Relaxed point defects in Hf2GeS4Se (P21/m)

Each is one defect in a periodic cell, named by the atoms that it adds and removes. Nearby atoms may have rearranged, and its site needn't be the most stable one. Unless it was free, the lattice is the bulk crystal's, which may come from another functional.

Ge in place of one Se atom (Ge13Hf24S48Se11, charge -1, atomic moments summing to 0.7 μB), loosely relaxed in r2SCAN+rVV10:
96
Lattice="-11.8428 0 -0.1434 -5.9214 10.989 -0.0717 1.9351 0 -16.9303" pbc="T T T"
S -14.396 8.233 -16.595
S -8.467 0.915 -16.511
S -8.477 4.586 -16.525
S -2.56 4.579 -16.457
S -8.485 8.24 -16.532
S -2.55 0.914 -16.444
Hf -9.903 2.729 -15.47
Hf -9.913 6.41 -15.511
Hf -9.914 10.069 -15.509
Hf -3.992 2.749 -15.437
Hf -3.989 6.409 -15.436
Hf -3.982 10.086 -15.399
S -11.359 4.577 -14.484
S -11.361 8.241 -14.49
S -5.437 0.915 -14.418
S -5.434 4.576 -14.412
S -5.435 8.24 -14.407
S 0.519 0.913 -14.316
S -14.428 10.048 -13.45
S -8.507 2.772 -13.378
S -8.529 6.417 -13.389
S -8.532 10.071 -13.386
S -2.609 2.745 -13.314
S -2.604 6.403 -13.315
Hf -9.97 4.574 -12.379
Hf -9.98 8.234 -12.368
Hf -9.92 0.911 -12.278
Hf -4.059 0.911 -12.299
Hf -4.049 4.579 -12.29
Hf -4.047 8.24 -12.301
S -11.399 2.748 -11.327
S -5.487 2.744 -11.253
S -11.404 6.408 -11.32
S -11.42 10.075 -11.333
S -5.472 6.408 -11.237
S -5.473 10.073 -11.25
Ge -8.284 0.911 -10.154
Se -8.458 4.606 -10.181
Se -14.373 8.21 -10.249
Se -8.479 8.254 -10.176
Se -2.548 0.907 -10.104
Se -2.544 4.561 -10.099
Ge -15.839 10.123 -9.508
Ge -9.927 2.694 -9.449
Ge -10.006 6.427 -9.378
Ge -4.12 2.704 -9.26
Ge -4.07 6.392 -9.294
Ge -10.059 10.115 -9.337
Ge -6.459 0.915 -8.362
Ge -11.723 4.523 -7.842
Ge -5.885 4.568 -7.772
Ge -11.801 8.251 -7.843
Ge -5.817 8.288 -7.77
Ge 0.088 0.91 -7.692
Se -13.303 6.39 -7.036
Se -7.389 6.423 -6.953
Se -13.348 10.062 -7.018
Se -1.47 2.738 -6.865
Se -7.427 2.759 -6.94
Se -7.4 10.082 -6.933
S -10.358 0.913 -5.891
S -10.36 4.57 -5.884
S -4.432 4.595 -5.863
S -10.354 8.22 -5.931
S -4.398 0.914 -5.806
S -4.444 8.247 -5.817
Hf -11.668 10.142 -4.879
Hf -11.782 2.747 -4.833
Hf -5.745 2.681 -4.807
Hf -11.795 6.426 -4.845
Hf -5.872 6.392 -4.774
Hf -5.862 10.07 -4.762
S -7.274 4.537 -3.771
S -13.223 4.58 -3.813
S -13.198 8.278 -3.85
S -7.258 0.914 -3.748
S -1.375 0.914 -3.653
S -7.299 8.236 -3.738
S -16.303 10.074 -2.794
S -10.382 2.742 -2.721
S -10.391 6.41 -2.736
S -4.47 6.409 -2.663
S -10.356 10.066 -2.716
S -4.431 2.752 -2.643
Hf -11.827 0.912 -1.695
Hf -11.823 4.569 -1.699
Hf -5.909 4.572 -1.66
Hf -11.835 8.246 -1.734
Hf -5.876 0.915 -1.646
Hf -5.902 8.25 -1.623
S -13.252 2.745 -0.671
S -13.26 6.41 -0.689
S -13.252 10.081 -0.692
S -7.33 2.737 -0.619
S -7.336 6.405 -0.614
S -7.333 10.07 -0.596

Ge in place of one Hf atom (Ge13Hf23S48Se12, charge -2), relaxed in r2SCAN+rVV10:
96
Lattice="-11.8428 0 -0.1434 -5.9214 10.989 -0.0717 1.9351 0 -16.9303" pbc="T T T"
S -8.48 0.919 -16.546
S -2.557 0.915 -16.467
S -8.483 4.589 -16.547
S -2.556 4.567 -16.473
S -8.481 8.247 -16.542
S -2.56 8.231 -16.471
Hf -9.923 2.727 -15.453
Hf -9.908 6.392 -15.488
Hf -9.91 10.068 -15.5
Hf -3.99 2.748 -15.428
Hf -3.978 6.419 -15.417
Hf -4.004 10.093 -15.389
S -11.368 4.594 -14.492
S -11.353 8.247 -14.491
S -5.434 0.913 -14.419
S 0.486 0.912 -14.381
S -5.429 4.569 -14.417
S -5.44 8.221 -14.419
S -14.445 10.012 -13.494
S -8.516 2.803 -13.426
S -8.516 6.432 -13.409
S -8.513 10.08 -13.412
S -2.589 2.733 -13.341
S -2.588 6.385 -13.334
Ge -9.951 0.902 -12.404
Hf -9.964 4.519 -12.351
Hf -9.954 8.218 -12.376
Hf -4.033 0.911 -12.308
Hf -4.023 4.591 -12.305
Hf -4.045 8.291 -12.278
S -5.449 2.735 -11.252
S -11.395 2.852 -11.263
S -11.382 6.451 -11.315
S -11.371 10.083 -11.321
S -5.452 6.362 -11.244
S -5.472 9.963 -11.193
Se -14.338 8.224 -10.252
Se -8.422 4.589 -10.179
Se -8.417 8.244 -10.202
Se -2.483 0.91 -10.145
Se -2.492 4.563 -10.13
Se -8.428 0.912 -10.035
Ge -9.982 2.743 -9.374
Ge -9.972 6.42 -9.389
Ge -15.896 10.066 -9.444
Ge -9.962 10.081 -9.39
Ge -4.041 2.728 -9.32
Ge -4.044 6.39 -9.317
Ge -11.77 4.572 -7.87
Ge -5.979 0.918 -7.812
Ge -5.885 4.579 -7.768
Ge -11.812 8.249 -7.839
Ge -5.85 8.254 -7.798
Ge 0.112 0.919 -7.72
Se -13.335 6.421 -7.007
Se -13.359 10.065 -6.977
Se -7.386 10.085 -6.969
Se -1.464 2.741 -6.895
Se -7.432 2.765 -6.909
Se -7.411 6.405 -6.934
S -10.359 0.918 -5.901
S -4.478 0.917 -5.876
S -10.378 4.589 -5.911
S -10.375 8.245 -5.913
S -4.452 4.577 -5.841
S -4.458 8.232 -5.839
Hf -11.787 2.753 -4.851
Hf -5.852 2.744 -4.771
Hf -11.797 6.414 -4.841
Hf -5.876 6.41 -4.77
Hf -11.772 10.081 -4.843
Hf -5.866 10.073 -4.78
S -13.228 4.582 -3.829
S -7.304 8.241 -3.754
S -13.226 8.253 -3.817
S -7.3 0.916 -3.742
S -1.383 0.916 -3.69
S -7.306 4.568 -3.745
S -16.315 10.075 -2.818
S -10.392 2.744 -2.746
S -4.459 2.743 -2.667
S -10.393 6.412 -2.745
S -4.47 6.409 -2.673
S -10.381 10.077 -2.739
Hf -11.84 0.917 -1.692
Hf -11.83 4.564 -1.691
Hf -11.824 8.236 -1.705
Hf -5.9 0.916 -1.634
Hf -5.902 4.585 -1.636
Hf -5.908 8.255 -1.615
S -13.26 6.412 -0.696
S -13.258 10.075 -0.692
S -7.336 2.744 -0.62
S -1.424 2.751 -0.559
S -7.336 6.402 -0.622
S -7.347 10.068 -0.634

One interstitial Ge atom (Ge25Hf48S96Se24, charge +2), relaxed in r2SCAN+rVV10:
193
Lattice="11.8428 -10.989 0.1434 11.8428 10.989 0.1434 -1.9351 0 16.9303" pbc="T T T"
S 1.566 0.979 0.504
S 7.32 -6.445 0.632
S 7.361 -2.754 0.622
S 7.362 0.92 0.621
S 7.321 4.611 0.631
S 13.409 8.179 0.648
S 13.289 -6.374 0.662
S 13.243 -2.743 0.677
S 13.243 0.91 0.677
S 13.291 4.541 0.662
S 19.032 -2.686 0.792
S 19.031 0.854 0.793
Hf 5.922 -4.563 1.646
Hf 5.923 2.729 1.645
Hf 11.912 -8.193 1.688
Hf 11.816 -4.563 1.707
Hf 5.935 -0.917 1.653
Hf 11.801 -0.916 1.704
Hf 11.816 2.731 1.707
Hf 11.914 6.36 1.687
Hf 12.224 10.073 1.707
Hf 17.665 -4.633 1.806
Hf 17.339 -0.916 1.79
Ge 20.691 -0.923 1.793
Hf 17.664 2.798 1.806
S 10.41 -6.443 2.721
S 10.368 -2.754 2.732
S 4.486 -2.744 2.675
S 4.486 0.91 2.675
S 10.369 0.922 2.732
S 10.411 4.611 2.721
S 10.541 8.298 2.703
S 16.285 -6.447 2.833
S 22.385 0.857 2.847
S 16.284 4.614 2.834
S 16.162 -2.816 2.853
S 16.161 0.982 2.853
S 1.533 -0.917 3.744
S 7.258 6.433 3.74
S 13.266 -8.234 3.821
S 7.321 -4.584 3.757
S 13.219 -4.575 3.815
S 7.33 -0.918 3.764
S 13.204 -0.916 3.812
S 18.994 -0.917 3.826
S 7.322 2.749 3.756
S 13.219 2.742 3.815
S 13.266 6.401 3.82
S 19.101 2.722 3.884
Hf 11.795 -6.404 4.844
Hf 5.882 -2.742 4.786
Hf 11.768 -2.746 4.844
Hf 5.883 0.907 4.786
Hf 11.769 0.913 4.844
Hf 5.874 4.548 4.791
Hf 11.795 4.571 4.844
Hf 11.873 -10.064 4.887
Hf 17.715 4.606 4.934
Hf 11.873 8.231 4.888
Hf 17.625 -2.791 4.952
Hf 17.626 0.956 4.953
S 10.394 -8.272 5.89
S 4.453 -4.569 5.852
S 10.362 -4.593 5.902
S 4.463 -0.917 5.851
S 10.354 -0.917 5.908
S 4.454 2.735 5.852
S 10.362 2.76 5.901
S 10.394 6.439 5.889
S 10.42 10.073 5.88
S 16.269 -4.616 6.014
S 16.258 -0.917 6.002
S 16.268 2.781 6.015
Se 1.508 0.917 6.922
Se 7.419 -6.416 6.95
Se 13.328 -6.409 7.024
Se 7.421 -2.749 6.958
Se 13.318 -2.749 7.014
Se 7.422 0.915 6.958
Se 13.318 0.915 7.015
Se 7.419 4.583 6.95
Se 13.327 4.576 7.025
Se 19.228 -2.74 7.062
Se 19.227 0.905 7.063
Se 13.35 8.238 7.066
Ge 11.785 -8.233 7.849
Ge 5.88 -4.575 7.784
Ge 11.78 -4.578 7.839
Ge 5.882 -0.917 7.787
Ge 11.778 -0.918 7.84
Ge 5.88 2.74 7.784
Ge 11.78 2.743 7.838
Ge 11.784 6.399 7.849
Ge 17.718 -4.588 7.932
Ge 17.697 -0.919 7.927
Ge 17.718 2.754 7.933
Ge 11.781 10.073 7.856
Ge 4.062 -2.746 9.322
Ge 4.062 0.914 9.322
Ge 4.046 4.571 9.312
Ge 9.957 -10.073 9.368
Ge 9.958 -6.404 9.366
Ge 15.885 -2.752 9.447
Ge 9.96 -2.746 9.364
Ge 9.96 0.915 9.364
Ge 15.885 0.921 9.447
Ge 9.958 4.572 9.366
Ge 9.957 8.243 9.368
Ge 15.889 4.586 9.456
Se 2.518 -0.916 10.139
Se 2.511 2.745 10.137
Se 8.416 -8.243 10.192
Se 8.416 -4.58 10.189
Se 8.418 -0.916 10.185
Se 8.415 2.747 10.188
Se 8.416 6.412 10.192
Se 14.343 -4.584 10.266
Se 14.34 -0.916 10.254
Se 20.263 -0.915 10.346
Se 14.342 2.752 10.266
Se 14.354 6.412 10.28
S 5.468 4.58 11.248
S 11.386 -10.072 11.291
S 11.381 -6.407 11.296
S 5.477 -2.749 11.255
S 11.379 -2.746 11.299
S 5.477 0.917 11.255
S 11.379 0.914 11.299
S 11.381 4.576 11.295
S 11.387 8.24 11.291
S 17.304 -2.749 11.385
S 17.303 0.918 11.385
S 17.31 4.577 11.392
Hf 9.967 -8.233 12.349
Hf 4.05 -4.573 12.312
Hf 4.058 -0.916 12.314
Hf 4.051 2.741 12.312
Hf 9.967 6.402 12.348
Hf 9.959 -4.571 12.359
Hf 15.884 -4.593 12.434
Hf 9.957 -0.916 12.359
Hf 15.885 -0.915 12.419
Hf 9.96 2.739 12.359
Hf 15.883 2.762 12.435
Hf 9.981 10.073 12.36
S 2.608 -2.746 13.335
S 2.608 0.914 13.335
S 8.518 -6.416 13.386
S 8.509 -2.749 13.38
S 14.409 -2.748 13.431
S 8.509 0.916 13.381
S 14.408 0.916 13.431
S 8.519 4.583 13.387
S 8.552 8.244 13.42
S 14.44 -6.413 13.469
S 14.439 4.581 13.469
S 20.394 0.913 13.564
S -0.443 -0.916 14.322
S 5.448 -4.592 14.422
S 5.458 -0.916 14.421
S 5.448 2.76 14.422
S 5.41 6.441 14.429
S 11.391 -8.207 14.455
S 11.354 -4.568 14.472
S 11.347 -0.917 14.472
S 11.355 2.735 14.472
S 11.392 6.374 14.454
S 17.225 -0.916 14.579
S 17.252 2.717 14.572
Hf 4.013 -2.745 15.434
Hf 4.013 0.913 15.434
Hf 3.988 4.572 15.431
Hf 10.007 -10.03 15.466
Hf 9.911 -6.387 15.484
Hf 15.751 -2.756 15.526
Hf 9.898 -2.739 15.49
Hf 9.898 0.906 15.49
Hf 15.751 0.924 15.527
Hf 9.912 4.555 15.485
Hf 10.008 8.197 15.466
Hf 15.83 4.585 15.575
S 8.532 -8.266 16.538
S 8.472 -4.583 16.524
S 2.587 -0.916 16.473
S 8.46 -0.916 16.521
S 14.256 -0.916 16.536
S 2.573 2.741 16.468
S 8.473 2.751 16.524
S 8.532 6.434 16.538
S 14.369 -4.589 16.603
S 14.368 2.756 16.603
S 14.415 6.416 16.612
S 20.476 -0.917 16.729
